Relaxed surfaces of ScLiO2 (I41/amd)

Miller indices refer to the conventional cell with roughly a = 4.2 Å, c = 9.3 Å. A slab's termination, or an adsorbate's site, needn't be the most stable one. Unless it was free, the lattice is the bulk crystal's, which may come from another functional.

A (001) slab (6 Li, 12 O and 6 Sc atoms), relaxed in r2SCAN:
24
Lattice="4.1799 0 0 0 4.1799 0 0 0 26.8938" pbc="T T F"
O 0 2.09 7.519
Li 0 0 7.702
Sc 2.09 2.09 7.669
O 2.09 0 7.826
Li 0 2.09 9.733
O 2.09 2.09 9.701
Sc 2.09 0 9.953
O 0 0 10.135
O 2.09 0 12.069
Sc 0 0 12.27
Li 2.09 2.09 12.325
O 0 2.09 12.508
O 0 0 14.385
Li 2.09 0 14.569
Sc 0 2.09 14.623
O 2.09 2.09 14.825
O 0 2.09 16.759
Sc 2.09 2.09 16.941
Li 0 0 17.161
O 2.09 0 17.193
O 2.09 2.09 19.067
Sc 2.09 0 19.225
Li 0 2.09 19.192
O 0 0 19.375

A (101) slab (6 Li, 12 O and 6 Sc atoms), relaxed in r2SCAN:
24
Lattice="4.1799 0 0 -2.0899 5.089 0 0 0 25.3806" pbc="T T F"
O 2.09 1.592 7.611
Li 0 1.622 7.654
Sc 2.09 3.333 8.516
O 0 3.523 8.519
O 0 0.255 9.205
Sc 2.09 0.414 9.258
O 2.09 2.378 10.266
Li 0 2.617 10.391
Li 2.09 4.69 11.265
O 0 4.815 11.325
Sc 2.09 1.642 12.219
O 0 1.829 12.29
O 2.09 3.598 13.091
Sc 0 3.785 13.162
O 2.09 0.612 14.056
Li 0 0.737 14.116
Li 2.09 2.811 14.989
O 0 3.049 15.115
Sc 0 5.013 16.123
O 0 0.083 16.176
O 2.09 1.904 16.862
Sc 0 2.094 16.865
Li 2.09 3.805 17.726
O 0 3.835 17.77

A (100) slab (10 Li, 20 O and 10 Sc atoms), relaxed in r2SCAN:
40
Lattice="4.1799 0 0 0 9.2802 0 0 0 23.2598" pbc="T T F"
O 2.09 0.22 7.397
O 0 2.1 7.397
Sc 2.09 2.371 7.509
O 2.09 4.407 7.494
Li 0 4.736 7.485
Li 2.09 6.864 7.485
O 0 7.193 7.494
Sc 0 9.229 7.509
Li 2.09 0.079 9.526
Li 0 2.242 9.526
O 2.09 2.451 9.521
Sc 2.09 4.648 9.531
Sc 0 6.952 9.531
O 0 9.149 9.521
O 0 4.847 9.564
O 2.09 6.754 9.564
Sc 0 0.003 11.63
O 2.09 0.189 11.63
O 0 2.131 11.63
Sc 2.09 2.317 11.63
O 2.09 4.38 11.63
Li 0 4.56 11.63
Li 2.09 7.04 11.63
O 0 7.22 11.63
Li 2.09 0.079 13.734
Li 0 2.242 13.734
O 2.09 2.451 13.739
Sc 2.09 4.648 13.729
O 0 4.847 13.696
O 2.09 6.754 13.696
Sc 0 6.952 13.729
O 0 9.149 13.739
Sc 2.09 2.371 15.751
O 2.09 4.407 15.765
Li 0 4.736 15.775
Li 2.09 6.864 15.775
O 0 7.193 15.765
Sc 0 9.229 15.751
O 2.09 0.22 15.862
O 0 2.1 15.862
